Relaxed point defects in In2AlO4F (Pnma)

Each is one defect in a periodic cell, named by the atoms that it adds and removes. Nearby atoms may have rearranged, and its site needn't be the most stable one. Unless it was free, the lattice is the bulk crystal's, which may come from another functional.

One In vacancy (Al16F16In31O64, charge -2, atomic moments summing to 0.9 μB), loosely relaxed in r2SCAN+rVV10:
127
Lattice="7.1405 -6.7411 0 7.1405 6.7411 0 0 0 15.0305" pbc="T T T"
O 5.979 0.845 0.089
O 5.93 4.184 0.149
O 5.93 -2.494 0.15
F 4.141 -0.799 0.735
F 4.143 2.491 0.734
F 11.267 -0.869 0.784
F 11.265 2.559 0.787
In 7.931 -2.596 1.227
In 7.925 4.282 1.228
Al 4.499 -2.492 1.297
Al 4.602 0.846 1.322
In 7.864 0.844 1.303
Al 11.639 0.844 1.263
Al 4.501 4.182 1.299
O 10.011 -2.552 2.124
O 2.868 -2.494 2.124
O 9.981 0.845 2.104
O 3.17 0.851 2.372
O 7.776 -0.904 2.607
O 7.776 2.59 2.608
O 7.751 -4.068 2.725
O 5.739 0.84 2.666
O 7.748 5.768 2.717
O 5.409 -2.509 2.785
O 12.498 0.839 2.786
O 5.413 4.188 2.785
In 9.658 -4.242 3.545
In 9.694 -0.86 3.534
In 2.516 -0.799 3.541
In 9.694 2.55 3.534
In 6.105 -4.22 3.921
In 13.243 -0.843 3.925
In 6.14 -0.861 3.954
In 6.138 2.543 3.954
O 9.065 0.845 4.735
O 9.127 -2.521 4.806
O 1.949 0.848 4.832
O 9.126 4.214 4.803
O 4.207 -0.83 4.898
O 11.327 -0.838 4.91
O 4.207 2.518 4.902
O 11.328 2.523 4.907
O 6.446 -5.899 5.396
O 6.462 -2.522 5.399
O 6.455 0.842 5.392
O 6.461 4.207 5.4
In 4.321 -2.517 6.225
Al 8.104 -2.528 6.208
In 11.461 -2.538 6.228
Al 0.938 0.844 6.232
In 4.299 0.843 6.232
Al 8.108 0.843 6.185
In 11.497 0.844 6.246
Al 8.103 4.214 6.207
F 7.725 -4.206 6.791
F 7.754 -0.836 6.773
F 7.752 2.522 6.771
F 7.727 5.892 6.79
O 9.533 -2.528 7.403
O 2.378 0.843 7.416
O 9.549 0.844 7.376
O 9.534 4.213 7.4
O 4.737 -4.205 7.635
O 4.727 -0.84 7.645
O 11.877 -0.85 7.636
O 4.727 2.526 7.647
F 6.524 -5.899 8.252
F 6.525 -2.517 8.267
F 6.521 0.843 8.274
F 6.526 4.203 8.267
Al 6.177 -4.208 8.815
In 2.8 -0.849 8.79
Al 6.164 -0.84 8.833
In 9.939 -0.838 8.78
Al 13.317 -0.848 8.815
In 2.8 2.534 8.791
Al 6.165 2.525 8.834
In 9.939 2.525 8.78
O 7.826 -4.21 9.62
O 7.822 -0.839 9.64
O 7.822 2.525 9.64
O 7.826 5.896 9.621
O 2.959 -2.547 10.115
O 10.1 -2.507 10.115
O 2.978 0.842 10.097
O 10.097 0.844 10.125
O 5.217 -4.212 10.259
O 5.208 -0.847 10.283
O 12.357 -0.841 10.26
O 5.208 2.535 10.283
In 8.162 -2.537 11.086
In 1.043 0.844 11.071
In 8.171 0.844 11.087
In 8.161 4.224 11.087
In 4.596 -2.533 11.491
In 4.58 0.844 11.501
In 11.77 0.845 11.478
In 4.596 4.221 11.491
O 8.937 -4.214 12.153
O 1.796 -0.84 12.159
O 8.772 -0.852 12.283
O 8.77 2.54 12.284
O 6.568 -5.897 12.409
O 6.524 -2.565 12.426
O 6.53 0.844 12.412
O 6.525 4.254 12.427
O 4.29 -0.831 12.932
O 11.379 -0.828 12.873
O 4.289 2.521 12.932
O 11.378 2.518 12.873
Al 9.731 -4.195 13.711
Al 2.595 -0.855 13.714
Al 9.746 -0.844 13.734
Al 9.746 2.534 13.733
In 6.397 -0.863 13.765
In 6.396 2.55 13.765
In 6.352 -4.246 13.856
In 6.35 5.935 13.856
F 2.855 0.846 14.248
F 3.063 -2.547 14.284
F 10.204 -2.503 14.281
F 10.087 0.845 14.264
O 8.27 -3.982 14.718
O 1.131 -1.063 14.722
O 8.311 -0.831 14.905
O 8.311 2.522 14.906
O 12.87 0.845 15.016

One interstitial F atom (Al16F17In32O64, charge -1), loosely relaxed in r2SCAN+rVV10:
129
Lattice="7.1405 -6.7411 0 7.1405 6.7411 0 0 0 15.0305" pbc="T T T"
O 5.973 -2.543 0.147
O 13.059 0.773 0.087
O 5.974 0.856 0.15
O 5.914 4.286 0.088
F 10.909 -0.823 0.23
F 11.314 2.498 0.718
F 4.178 2.553 0.725
F 4.192 -0.844 0.751
In 7.984 -2.522 1.209
In 7.986 0.836 1.208
In 7.815 -5.87 1.325
Al 4.523 -2.551 1.309
Al 11.714 0.776 1.342
Al 4.524 0.861 1.311
In 7.814 4.185 1.328
Al 4.578 4.27 1.349
O 2.866 -2.532 2.103
O 10.069 -2.538 2.12
F 11.901 -0.846 2.13
O 2.864 0.844 2.103
O 10.068 0.853 2.124
O 7.853 -4.105 2.619
O 7.783 -0.843 2.586
O 7.853 2.417 2.62
O 7.765 5.898 2.63
O 12.858 1.117 2.676
O 5.72 3.933 2.68
O 5.437 -2.496 2.788
O 5.434 0.808 2.791
In 9.753 -4.216 3.545
In 2.582 -0.845 3.532
In 9.71 -0.844 3.532
In 9.753 2.53 3.545
In 6.128 -0.844 3.924
In 13.274 -0.843 3.912
In 6.197 -4.126 3.976
In 6.199 2.436 3.979
O 1.953 0.843 4.741
O 9.092 4.211 4.741
O 9.134 -2.519 4.772
O 9.14 0.832 4.776
O 4.202 -0.844 4.928
O 11.383 -0.844 4.863
O 4.231 2.512 4.917
O 11.372 2.543 4.916
O 6.478 -5.897 5.385
O 6.504 -2.49 5.401
O 6.506 0.802 5.402
O 6.478 4.21 5.386
Al 8.156 -2.516 6.207
In 11.514 -2.532 6.226
Al 0.984 0.841 6.182
Al 8.157 0.83 6.209
In 11.511 0.845 6.225
Al 8.125 4.214 6.182
In 4.366 -2.523 6.255
In 4.367 0.835 6.254
F 7.778 -4.207 6.743
F 7.778 2.52 6.743
F 7.803 -0.843 6.795
F 7.771 5.898 6.766
O 9.582 -2.532 7.389
O 2.417 0.844 7.375
O 9.583 0.845 7.392
O 9.556 4.212 7.375
O 4.757 -4.205 7.637
O 11.9 -0.844 7.605
O 4.758 2.518 7.638
O 4.754 -0.843 7.659
F 6.546 -5.892 8.248
F 6.547 4.206 8.249
F 6.552 -2.524 8.255
F 6.553 0.837 8.253
Al 6.189 -4.207 8.818
In 2.798 -0.843 8.755
Al 6.205 -0.843 8.832
In 9.969 -0.843 8.785
Al 13.328 -0.843 8.788
In 2.811 2.525 8.776
Al 6.191 2.521 8.819
In 9.953 2.532 8.778
O 7.834 -4.21 9.624
O 7.851 -0.843 9.641
O 7.836 2.523 9.623
O 7.83 5.899 9.619
O 2.96 -2.507 10.105
O 10.098 -2.538 10.11
O 2.961 0.824 10.104
O 10.099 0.853 10.111
O 12.351 -0.842 10.22
O 5.215 -4.204 10.257
O 5.257 -0.841 10.288
O 5.219 2.521 10.259
In 8.184 -2.523 11.106
In 1.016 0.837 11.055
In 8.185 0.838 11.109
In 8.156 4.222 11.054
In 4.602 -2.521 11.464
In 4.603 0.839 11.464
In 11.731 0.845 11.454
In 4.591 4.213 11.453
O 8.803 -4.259 12.216
O 8.803 2.579 12.213
O 1.61 -0.84 12.288
O 8.823 -0.845 12.269
O 6.513 -5.878 12.399
O 6.526 -2.532 12.441
O 6.527 0.849 12.442
O 6.513 4.195 12.401
O 11.414 -0.842 12.806
O 4.235 -0.841 12.901
O 4.247 2.497 12.891
O 11.387 2.562 12.891
Al 9.711 -4.272 13.688
Al 2.573 -0.841 13.745
Al 9.81 -0.842 13.747
Al 9.709 2.593 13.686
In 6.377 5.9 13.729
In 6.305 -4.228 13.789
In 6.346 -0.842 13.787
In 6.303 2.543 13.791
F 9.949 -2.597 14.105
F 9.931 0.915 14.083
F 2.971 -2.51 14.294
F 2.971 0.828 14.295
O 8.258 -4.272 14.876
O 1.142 -0.843 14.926
O 8.271 -0.844 14.875
O 8.256 2.591 14.877

One interstitial O atom (Al16F16In32O65, charge -2), loosely relaxed in r2SCAN+rVV10:
129
Lattice="7.1405 -6.7411 0 7.1405 6.7411 0 0 0 15.0305" pbc="T T T"
O 13.032 0.748 0.079
O 5.897 4.308 0.088
O 5.984 -2.533 0.156
F 10.889 -0.848 0.221
O 5.982 0.844 0.156
F 4.192 -0.844 0.748
F 4.197 2.543 0.689
F 11.324 2.516 0.674
In 7.987 -2.529 1.229
In 7.985 0.843 1.225
Al 4.528 -2.561 1.314
Al 4.525 0.874 1.315
In 7.767 -5.862 1.36
Al 11.708 -2.373 1.396
Al 11.705 0.699 1.392
In 7.776 4.183 1.357
O 10.026 -2.632 2.066
O 2.872 -2.526 2.11
O 2.871 0.84 2.11
O 10.022 0.952 2.062
O 11.767 -0.835 2.305
O 7.834 -0.842 2.6
O 12.898 1.226 2.607
O 7.866 2.421 2.649
O 5.758 3.854 2.628
O 7.871 -4.101 2.656
O 7.767 5.902 2.663
O 5.453 -2.474 2.788
O 5.452 0.794 2.789
In 9.772 -4.212 3.539
In 2.593 -0.843 3.525
In 9.84 -0.842 3.459
In 9.769 2.529 3.541
In 13.187 -0.85 3.841
In 6.172 -0.841 3.925
In 6.21 -4.108 3.984
In 6.211 2.425 3.986
O 9.152 0.817 4.742
O 9.162 -2.5 4.751
O 2.016 0.843 4.773
O 9.143 4.214 4.769
O 4.228 -0.844 4.918
O 4.248 2.52 4.926
O 11.388 2.535 4.928
O 11.375 -0.84 4.992
O 6.496 -5.899 5.364
O 6.519 -2.481 5.411
O 6.516 0.798 5.413
O 6.491 4.211 5.373
In 4.353 -2.518 6.24
Al 8.186 -2.511 6.18
Al 0.992 0.838 6.172
In 4.351 0.832 6.24
Al 8.186 0.827 6.178
Al 8.129 4.218 6.175
In 11.541 -2.533 6.253
In 11.55 0.848 6.254
F 7.792 -4.205 6.73
F 7.793 2.517 6.733
F 7.831 -0.841 6.798
F 7.774 5.9 6.771
O 9.587 -2.542 7.393
O 2.413 0.844 7.394
O 9.593 0.855 7.388
O 9.553 4.213 7.391
O 4.763 -4.196 7.646
O 4.76 2.512 7.648
O 4.75 -0.844 7.661
O 11.903 -0.845 7.669
F 6.547 -5.889 8.262
F 6.552 -2.52 8.271
F 6.549 0.836 8.271
F 6.553 4.203 8.261
Al 6.189 -4.201 8.831
In 2.802 -0.842 8.765
Al 6.198 -0.842 8.837
In 9.944 -0.843 8.774
Al 13.337 -0.844 8.82
In 2.81 2.522 8.786
Al 6.191 2.517 8.829
In 9.952 2.533 8.784
O 7.834 -4.208 9.634
O 7.846 -0.842 9.649
O 7.837 2.522 9.634
O 7.846 5.898 9.628
O 2.96 -2.508 10.116
O 10.1 -2.529 10.114
O 2.961 0.824 10.119
O 10.1 0.844 10.112
O 5.21 -4.204 10.265
O 5.251 -0.843 10.295
O 12.399 -0.843 10.272
O 5.215 2.523 10.267
In 8.184 -2.527 11.123
In 1.013 0.836 11.071
In 8.185 0.844 11.124
In 8.155 4.22 11.074
In 4.6 -2.524 11.481
In 4.603 0.84 11.48
In 11.729 0.845 11.469
In 4.59 4.212 11.469
O 8.818 -4.265 12.216
O 8.83 2.58 12.212
O 1.605 -0.841 12.306
O 8.804 -0.842 12.276
O 6.512 -5.874 12.409
O 6.514 4.186 12.414
O 6.523 -2.543 12.453
O 6.524 0.86 12.455
O 11.398 -0.843 12.802
O 4.231 -0.841 12.906
O 4.241 2.495 12.897
O 11.385 2.561 12.897
Al 9.701 -4.278 13.708
Al 9.705 2.592 13.71
In 6.375 5.898 13.745
In 6.274 -4.239 13.83
Al 2.566 -0.841 13.768
In 6.358 -0.843 13.797
Al 9.797 -0.844 13.756
In 6.268 2.553 13.837
F 9.915 -2.599 14.071
F 9.917 0.91 14.072
F 2.962 -2.506 14.289
F 2.967 0.824 14.295
O 8.24 -4.289 14.881
O 1.14 -0.839 14.948
O 8.266 -0.844 14.879
O 8.24 2.603 14.879

One interstitial O atom (Al16F16In32O65, charge -1, atomic moments summing to 0.9 μB), loosely relaxed in r2SCAN+rVV10:
129
Lattice="7.1405 -6.7411 0 7.1405 6.7411 0 0 0 15.0305" pbc="T T T"
O 5.973 -2.55 0.139
O 13.064 0.729 0.117
O 5.979 0.846 0.14
O 5.914 4.287 0.08
F 10.92 -0.849 0.261
F 4.153 2.532 0.659
F 11.31 2.482 0.7
F 4.193 -0.851 0.75
In 7.943 -2.531 1.237
In 7.958 0.835 1.237
In 7.818 -5.878 1.324
Al 4.527 -2.574 1.299
Al 11.634 -2.421 1.272
Al 4.527 0.864 1.299
In 7.858 4.206 1.278
Al 11.723 0.675 1.389
O 9.995 -2.609 2.055
O 2.876 -2.542 2.112
O 2.88 0.829 2.118
O 10.043 0.859 2.1
O 11.904 -0.969 2.351
O 7.84 -4.145 2.639
O 7.821 -0.84 2.61
O 7.815 2.479 2.619
O 5.638 3.815 2.576
O 7.743 5.883 2.639
O 12.804 1.202 2.678
O 5.47 -2.46 2.763
O 5.478 0.834 2.768
In 9.757 -4.221 3.542
In 9.817 -0.866 3.497
In 2.583 -0.848 3.538
In 9.754 2.52 3.546
In 6.155 -0.825 3.924
In 6.187 -4.078 3.993
In 13.256 -0.738 3.957
In 6.205 2.434 4.026
O 9.128 0.826 4.741
O 9.108 4.214 4.744
O 9.153 -2.513 4.755
O 1.961 0.838 4.754
O 4.219 -0.832 4.922
O 4.238 2.523 4.926
O 11.365 2.556 4.94
O 11.369 -0.817 4.993
O 6.483 4.239 5.336
O 6.483 -5.859 5.399
O 6.513 -2.472 5.405
O 6.506 0.81 5.412
Al 8.177 -2.505 6.192
Al 8.174 0.838 6.191
Al 0.992 0.859 6.195
Al 8.128 4.226 6.175
In 4.357 -2.507 6.261
In 11.525 -2.521 6.261
In 4.347 0.841 6.26
In 11.521 0.872 6.279
F 7.788 -4.188 6.749
F 7.773 2.533 6.724
F 7.765 5.909 6.749
F 7.81 -0.833 6.785
O 9.584 -2.526 7.395
O 2.416 0.852 7.387
O 9.575 0.864 7.393
O 9.551 4.223 7.379
O 4.762 2.528 7.643
O 4.76 -4.189 7.659
O 4.755 -0.835 7.661
O 11.897 -0.834 7.67
F 6.56 4.213 8.24
F 6.559 -5.886 8.253
F 6.559 -2.516 8.262
F 6.555 0.844 8.259
Al 6.198 -4.2 8.832
In 2.806 -0.84 8.773
Al 6.205 -0.837 8.836
In 9.946 -0.837 8.784
Al 13.337 -0.838 8.817
In 2.81 2.531 8.791
Al 6.195 2.527 8.825
In 9.944 2.541 8.787
O 7.844 -4.205 9.634
O 7.851 -0.837 9.648
O 7.84 2.529 9.631
O 7.848 5.901 9.624
O 2.967 -2.512 10.115
O 10.101 -2.525 10.119
O 2.964 0.832 10.114
O 10.103 0.85 10.116
O 5.229 -4.21 10.274
O 5.248 -0.842 10.285
O 12.4 -0.842 10.272
O 5.221 2.526 10.263
In 8.188 -2.523 11.12
In 1.02 0.836 11.068
In 8.19 0.841 11.117
In 8.163 4.221 11.068
In 4.61 -2.526 11.474
In 4.606 0.838 11.471
In 11.738 0.84 11.464
In 4.597 4.212 11.464
O 8.809 -4.26 12.231
O 8.812 2.572 12.234
O 1.625 -0.843 12.292
O 8.804 -0.842 12.295
O 6.52 -5.881 12.42
O 6.532 -2.544 12.445
O 6.53 0.85 12.438
O 6.522 4.187 12.41
O 11.404 -0.846 12.821
O 4.245 -0.847 12.903
O 4.248 2.494 12.892
O 11.394 2.553 12.896
Al 9.715 -4.278 13.709
Al 2.592 -0.847 13.746
Al 9.726 2.577 13.709
In 6.385 5.892 13.73
In 6.296 -4.24 13.81
In 6.369 -0.848 13.777
Al 9.805 -0.844 13.768
In 6.304 2.535 13.797
F 9.958 -2.596 14.113
F 9.958 0.901 14.116
F 2.974 -2.515 14.301
F 2.973 0.817 14.297
O 8.25 -4.284 14.882
O 1.164 -0.847 14.931
O 8.272 -0.847 14.893
O 8.262 2.579 14.884

One interstitial Al atom (Al17F16In32O64, charge +3), relaxed in r2SCAN+rVV10:
129
Lattice="7.1405 -6.7411 0 7.1405 6.7411 0 0 0 15.0305" pbc="T T T"
O 13.112 0.828 0.131
O 5.971 0.856 0.131
O 6.079 -2.527 0.199
O 6.019 4.213 0.167
F 11.258 -0.893 0.694
F 4.118 2.579 0.693
In 8.15 -2.527 0.936
F 4.262 -0.87 0.852
F 11.406 2.555 0.854
In 7.886 -5.934 1.233
Al 11.595 0.806 1.194
Al 4.453 0.88 1.193
In 7.886 0.88 1.234
In 7.997 4.214 1.194
Al 4.571 4.214 1.289
Al 4.637 -2.527 1.392
O 9.987 -2.528 2.103
O 9.949 0.835 2.074
O 2.808 0.852 2.074
O 2.956 -2.528 2.196
O 7.702 2.551 2.575
O 7.703 5.876 2.574
O 7.684 -4.063 2.721
O 7.684 -0.99 2.721
O 12.499 0.671 2.705
O 5.356 1.015 2.704
O 5.35 4.213 2.831
O 5.593 -2.527 2.895
In 9.807 -0.764 3.527
In 2.665 2.449 3.528
Al 7.411 -2.527 3.608
In 2.449 -0.856 3.578
In 9.589 2.541 3.579
In 5.837 -4.526 3.951
In 13.244 -0.92 3.984
In 5.836 -0.528 3.95
In 6.102 2.606 3.984
O 8.911 -2.527 4.628
O 8.961 0.819 4.686
O 1.819 0.865 4.685
O 8.987 4.214 4.766
O 11.293 -0.861 4.979
O 4.074 -0.816 4.973
O 4.152 2.546 4.979
O 11.215 2.503 4.972
O 6.53 -2.527 5.221
O 6.396 -5.963 5.406
O 6.396 0.908 5.405
O 6.434 4.214 5.434
Al 0.955 0.84 6.199
Al 8.095 0.845 6.199
In 4.288 -2.527 6.281
Al 8.119 -2.527 6.258
Al 8.088 4.213 6.261
In 11.55 -2.527 6.353
In 11.477 0.806 6.369
In 4.338 0.879 6.37
F 7.716 -4.211 6.693
F 7.715 -0.844 6.694
F 7.75 2.518 6.757
F 7.75 5.909 6.758
O 9.561 -2.528 7.333
O 9.533 0.826 7.366
O 2.393 0.86 7.366
O 9.538 4.213 7.397
O 4.753 -4.192 7.637
O 4.753 -0.864 7.638
O 11.885 -0.853 7.708
O 4.744 2.539 7.709
F 6.549 -5.892 8.242
F 6.597 -2.529 8.158
F 6.549 0.836 8.242
F 6.573 4.213 8.243
Al 6.201 -4.201 8.819
Al 6.203 -0.855 8.818
In 2.8 -0.844 8.8
In 9.918 -0.847 8.797
In 2.776 2.532 8.796
In 9.94 2.529 8.8
Al 13.352 -0.841 8.854
Al 6.21 2.526 8.854
O 7.842 -4.196 9.63
O 7.842 -0.861 9.63
O 7.858 2.523 9.636
O 7.859 5.903 9.637
O 2.968 -2.528 10.127
O 10.113 -2.528 10.111
O 2.973 0.846 10.109
O 10.113 0.839 10.109
O 5.238 -4.203 10.262
O 5.24 -0.852 10.262
O 12.414 -0.845 10.311
O 5.273 2.531 10.311
In 8.193 -2.528 11.101
In 1.036 0.84 11.071
In 8.176 0.845 11.071
In 8.186 4.213 11.084
In 4.62 0.841 11.447
In 11.76 0.845 11.447
In 4.624 -2.528 11.453
In 4.616 4.213 11.465
O 8.824 -4.237 12.26
O 1.661 -0.834 12.277
O 8.824 -0.819 12.26
O 8.802 2.519 12.276
O 6.538 -5.891 12.426
O 6.538 0.835 12.426
O 6.548 4.213 12.434
O 6.554 -2.528 12.46
O 4.279 -0.853 12.903
O 11.434 -0.842 12.917
O 4.293 2.527 12.916
O 11.419 2.538 12.902
Al 2.639 -0.858 13.706
Al 9.802 -0.789 13.688
Al 2.661 2.475 13.687
In 6.4 2.534 13.739
Al 9.779 2.544 13.706
In 6.4 5.892 13.739
In 6.342 -4.228 13.752
In 6.343 -0.828 13.752
F 9.992 -2.528 14.238
F 3.006 -2.528 14.323
F 3.093 0.806 14.369
F 10.234 0.881 14.37
O 8.345 -4.32 14.882
O 1.205 -0.84 14.888
O 8.346 -0.735 14.883
O 8.345 2.526 14.888

One interstitial Al atom (Al17F16In32O64, charge +2, atomic moments summing to 0.7 μB), relaxed in r2SCAN+rVV10:
129
Lattice="7.1405 -6.7411 0 7.1405 6.7411 0 0 0 15.0305" pbc="T T T"
O 13.105 0.827 0.126
O 5.964 0.857 0.127
O 6.067 -2.527 0.191
O 6.016 4.214 0.162
F 11.253 -0.896 0.669
F 4.114 2.583 0.669
F 4.257 -0.867 0.837
F 11.401 2.553 0.839
In 8.153 -2.527 0.944
In 7.885 -5.929 1.235
Al 11.591 0.801 1.195
Al 4.448 0.885 1.194
In 7.886 0.874 1.235
In 7.995 4.214 1.199
Al 4.574 4.214 1.294
Al 4.636 -2.527 1.395
O 10.008 -2.527 2.103
O 9.949 0.834 2.064
O 2.806 0.851 2.063
O 2.956 -2.529 2.188
O 7.709 2.549 2.573
O 7.71 5.878 2.572
O 7.691 -4.055 2.705
O 7.691 -0.997 2.705
O 12.49 0.643 2.704
O 5.346 1.044 2.704
O 5.374 4.214 2.825
O 5.587 -2.526 2.901
In 9.807 -0.768 3.524
In 2.667 2.454 3.524
Al 7.385 -2.526 3.613
In 2.457 -0.853 3.573
In 9.597 2.539 3.573
In 5.836 -4.55 3.948
In 5.835 -0.503 3.947
In 13.252 -0.928 3.989
In 6.111 2.614 3.989
O 8.894 -2.527 4.63
O 8.962 0.817 4.688
O 1.82 0.868 4.686
O 8.988 4.214 4.76
O 11.293 -0.868 4.987
O 4.071 -0.806 4.985
O 11.212 2.493 4.984
O 4.152 2.554 4.988
O 6.517 -2.525 5.244
O 6.395 -5.979 5.422
O 6.396 0.924 5.422
O 6.437 4.214 5.451
Al 0.954 0.84 6.196
Al 8.094 0.846 6.197
In 4.309 -2.528 6.273
Al 8.109 -2.527 6.257
Al 8.097 4.214 6.257
In 11.547 -2.527 6.354
In 11.475 0.802 6.368
In 4.335 0.884 6.369
F 7.711 -4.214 6.713
F 7.71 -0.84 6.716
F 7.757 2.521 6.776
F 7.758 5.906 6.777
O 9.551 -2.528 7.338
O 9.529 0.823 7.372
O 2.388 0.862 7.371
O 9.545 4.213 7.397
O 4.752 -4.197 7.65
O 4.752 -0.859 7.65
O 11.881 -0.856 7.721
O 4.74 2.542 7.721
F 6.591 -2.529 8.177
F 6.545 -5.895 8.259
F 6.544 0.84 8.26
F 6.568 4.213 8.259
Al 6.199 -4.204 8.822
Al 6.2 -0.853 8.822
In 2.802 -0.846 8.793
In 9.914 -0.847 8.794
In 2.772 2.532 8.793
In 9.941 2.53 8.793
Al 13.35 -0.842 8.858
Al 6.208 2.527 8.858
O 7.843 -4.197 9.63
O 7.843 -0.86 9.631
O 7.86 2.524 9.638
O 7.861 5.901 9.638
O 2.972 -2.528 10.125
O 10.118 -2.529 10.108
O 2.978 0.844 10.106
O 10.118 0.841 10.107
O 5.246 -4.204 10.272
O 5.248 -0.853 10.273
O 12.422 -0.846 10.32
O 5.281 2.531 10.321
In 8.195 -2.528 11.099
In 1.039 0.839 11.071
In 8.179 0.846 11.071
In 8.189 4.213 11.083
In 4.625 -2.528 11.457
In 4.622 0.84 11.45
In 11.762 0.845 11.45
In 4.617 4.213 11.469
O 8.841 -4.238 12.241
O 8.841 -0.818 12.241
O 1.669 -0.835 12.267
O 8.811 2.519 12.266
O 6.543 -5.889 12.425
O 6.543 0.833 12.426
O 6.553 4.213 12.433
O 6.558 -2.528 12.456
O 4.277 -0.854 12.899
O 11.436 -0.841 12.912
O 4.295 2.526 12.911
O 11.418 2.538 12.898
Al 2.635 -0.858 13.706
Al 9.8 -0.79 13.683
Al 2.659 2.476 13.683
In 6.397 2.533 13.745
Al 9.775 2.542 13.705
In 6.399 5.892 13.744
In 6.337 -4.226 13.759
In 6.337 -0.83 13.759
F 9.993 -2.528 14.213
F 3.001 -2.529 14.309
F 3.087 0.806 14.351
F 10.228 0.88 14.352
O 8.339 -4.317 14.861
O 1.2 -0.84 14.878
O 8.34 -0.738 14.862
O 8.34 2.526 14.878

One interstitial In atom (Al16F16In33O64, charge +3), relaxed in r2SCAN+rVV10:
129
Lattice="7.1405 -6.7411 0 7.1405 6.7411 0 0 0 15.0305" pbc="T T T"
O 12.934 0.758 0.039
O 5.798 4.297 0.04
O 6.001 -2.51 0.069
O 6.002 0.825 0.07
F 4.188 -0.842 0.713
F 4.153 2.42 0.701
F 11.289 2.636 0.7
F 11.097 -0.844 0.814
Al 11.414 -2.637 1.204
In 1.282 0.979 1.185
Al 11.413 0.952 1.204
In 8.42 4.077 1.184
Al 4.659 -2.481 1.308
In 7.828 -2.52 1.322
Al 4.661 0.796 1.309
In 7.829 0.834 1.321
In 6.253 5.899 1.345
O 9.905 -2.64 2.138
O 9.905 0.953 2.139
O 3.072 -2.491 2.234
O 3.074 0.807 2.235
O 7.775 -4.338 2.589
O 12.513 0.684 2.634
O 7.775 2.652 2.589
O 5.373 4.373 2.634
O 5.709 -2.535 2.686
O 7.826 -0.843 2.659
O 5.71 0.85 2.687
O 7.828 5.898 2.659
In 9.725 -0.844 3.58
In 9.656 -4.204 3.67
In 2.607 -0.843 3.674
In 9.656 2.517 3.669
In 6.126 -4.257 3.918
In 6.127 2.572 3.919
In 6.208 -0.842 4.01
In 13.306 -0.842 4.188
O 9.085 -2.512 4.797
O 1.905 0.827 4.777
O 9.086 0.825 4.798
O 9.046 4.227 4.776
O 4.272 -0.843 4.911
O 11.335 -0.843 4.943
O 4.23 2.53 4.874
O 11.37 2.525 4.874
O 6.459 -5.87 5.392
O 6.476 -2.564 5.371
O 6.476 0.879 5.372
O 6.459 4.185 5.392
Al 8.095 -2.533 6.236
Al 8.095 0.848 6.237
In 4.403 -2.535 6.274
In 11.442 -2.539 6.285
In 4.402 0.849 6.274
Al 0.979 0.854 6.256
In 11.44 0.854 6.284
Al 8.121 4.202 6.256
F 7.74 5.898 6.741
F 7.745 -4.218 6.785
F 7.724 -0.843 6.763
F 7.744 2.534 6.785
O 9.53 -2.536 7.401
O 2.432 0.845 7.385
O 9.53 0.851 7.402
O 9.573 4.211 7.385
O 4.74 -4.222 7.617
O 4.748 -0.843 7.628
O 4.74 2.536 7.618
O 11.864 -0.842 7.656
F 6.546 -5.907 8.23
F 6.537 -2.529 8.226
F 6.536 0.843 8.227
F 6.545 4.221 8.232
Al 6.176 -4.215 8.794
In 2.812 -0.843 8.768
Al 6.179 -0.843 8.802
In 9.9 -0.843 8.758
Al 13.312 -0.842 8.822
In 2.808 2.522 8.789
Al 6.176 2.53 8.795
In 9.949 2.533 8.789
O 7.81 -4.206 9.617
O 7.813 -0.842 9.632
O 7.811 2.52 9.618
O 7.833 5.898 9.622
O 2.924 -2.513 10.128
O 10.059 -2.511 10.107
O 2.924 0.828 10.129
O 10.059 0.826 10.108
O 5.169 -4.206 10.217
O 5.206 -0.842 10.24
O 5.168 2.523 10.217
O 12.404 -0.842 10.306
In 8.135 -2.518 11.046
In 8.136 0.833 11.047
In 0.993 0.868 11.012
In 8.134 4.188 11.013
In 4.588 -2.521 11.425
In 4.589 0.837 11.425
In 11.687 0.864 11.416
In 4.546 4.193 11.415
O 8.762 -4.197 12.235
O 8.764 2.512 12.234
O 8.699 -0.843 12.344
O 6.482 -5.805 12.352
O 6.494 -2.534 12.384
O 1.413 -0.842 12.364
O 6.494 0.85 12.385
O 6.482 4.119 12.351
O 4.188 -0.842 12.839
O 11.352 -0.843 12.858
O 4.239 2.511 12.892
O 11.38 2.545 12.891
In 6.397 5.898 13.434
Al 9.742 -4.188 13.648
Al 2.595 -0.843 13.634
Al 9.743 2.502 13.649
In 6.336 -4.195 13.734
In 6.483 -0.842 13.683
Al 9.743 -0.844 13.745
In 6.336 2.51 13.734
F 2.86 -2.51 14.269
F 2.86 0.825 14.27
F 10.171 -2.546 14.368
F 10.169 0.859 14.367
O 8.304 -4.176 14.856
O 8.305 2.489 14.856
O 1.113 -0.842 15.007
O 8.332 -0.844 14.952
